Relaxed surfaces of CaNi2Si (P63/mmc)

Miller indices refer to the conventional cell with roughly a = 4.0 Å, c = 9.9 Å. A slab's termination, or an adsorbate's site, needn't be the most stable one. Unless it was free, the lattice is the bulk crystal's, which may come from another functional.

A (0001) slab (2 Ca, 4 Ni and 2 Si atoms), relaxed in RPBE with the first 4 atoms held:
8
Lattice="4.0307 0 0 -2.0154 3.4907 0 0 0 22.9318" pbc="T T F"
Ni 2.015 1.164 6.336
Si 0 0 6.694
Ni 0 2.327 7.029
Ca 2.015 1.164 9.158
Ni 0 2.327 11.27
Si 0 0 11.691
Ni 2.015 1.164 12.131
Ca 0 2.327 14.04

A (0001) slab (2 Ca, 4 Ni and 2 Si atoms), relaxed in RPBE with the first 4 atoms held:
8
Lattice="4.0307 0 0 -2.0154 3.4907 0 0 0 22.9318" pbc="T T F"
Ca 0 2.327 6.412
Ni 2.015 1.164 8.375
Si 0 0 8.767
Ni 0 2.327 9.158
Ca 2.015 1.164 11.31
Ni 0 2.327 13.433
Si 0 0 13.769
Ni 2.015 1.164 14.126

A (0001) slab with CO added as an adsorbate (1 C, 6 Ca, 12 Ni, 1 O and 6 Si atoms), relaxed in RPBE with the first 12 atoms held:
26
Lattice="0 6.9815 0 -6.0461 3.4907 0 0 0 22.9318" pbc="T T F"
Ni -2.015 1.164 6.336
Ni -4.031 4.654 6.336
Ni 0 4.654 6.336
Si 0 0 6.694
Si -2.015 3.491 6.694
Si -4.031 6.981 6.694
Ni -4.031 2.327 7.029
Ni 0 2.327 7.029
Ni -2.015 5.818 7.029
Ca -2.015 1.164 9.158
Ca -4.031 4.654 9.158
Ca 0 4.654 9.158
Ni -2.016 5.895 11.215
Ni -0.073 2.282 11.269
Ni -3.959 9.264 11.268
Si -2.016 3.533 11.587
Si -4.066 6.956 11.592
Si -6.011 10.447 11.591
Ni -4.025 4.661 12.078
Ni -0.007 4.661 12.078
Ni -2.016 1.181 12.427
Ca -4.19 2.486 14.037
Ca -2.016 5.675 14.001
Ca -5.889 5.976 14.037
C -2.017 1.182 14.274
O -2.016 2.166 15.114

A (0001) slab with CO added as an adsorbate (1 C, 6 Ca, 12 Ni, 1 O and 6 Si atoms), relaxed in RPBE with the first 12 atoms held:
26
Lattice="0 6.9815 0 -6.0461 3.4907 0 0 0 22.9318" pbc="T T F"
Ca -4.031 2.327 6.412
Ca 0 2.327 6.412
Ca -2.015 5.818 6.412
Ni -2.015 1.164 8.375
Ni -4.031 4.654 8.375
Ni 0 4.654 8.375
Si 0 0 8.767
Si -2.015 3.491 8.767
Si -4.031 6.981 8.767
Ni -4.031 2.327 9.158
Ni 0 2.327 9.158
Ni -2.015 5.818 9.158
Ca -2.016 1.163 11.252
Ca -4.031 4.654 11.317
Ca 0 4.654 11.252
Ni -4.031 2.365 13.399
Ni -6.014 5.799 13.399
Ni -2.048 5.799 13.399
Si -2.014 3.49 13.764
Si -4.031 6.983 13.764
Si -0.002 6.98 13.764
Ni -2.016 1.163 14.016
Ni -0.001 4.654 14.016
Ni -4.031 4.654 14.472
C -4.033 4.653 16.27
O -4.034 4.652 17.425
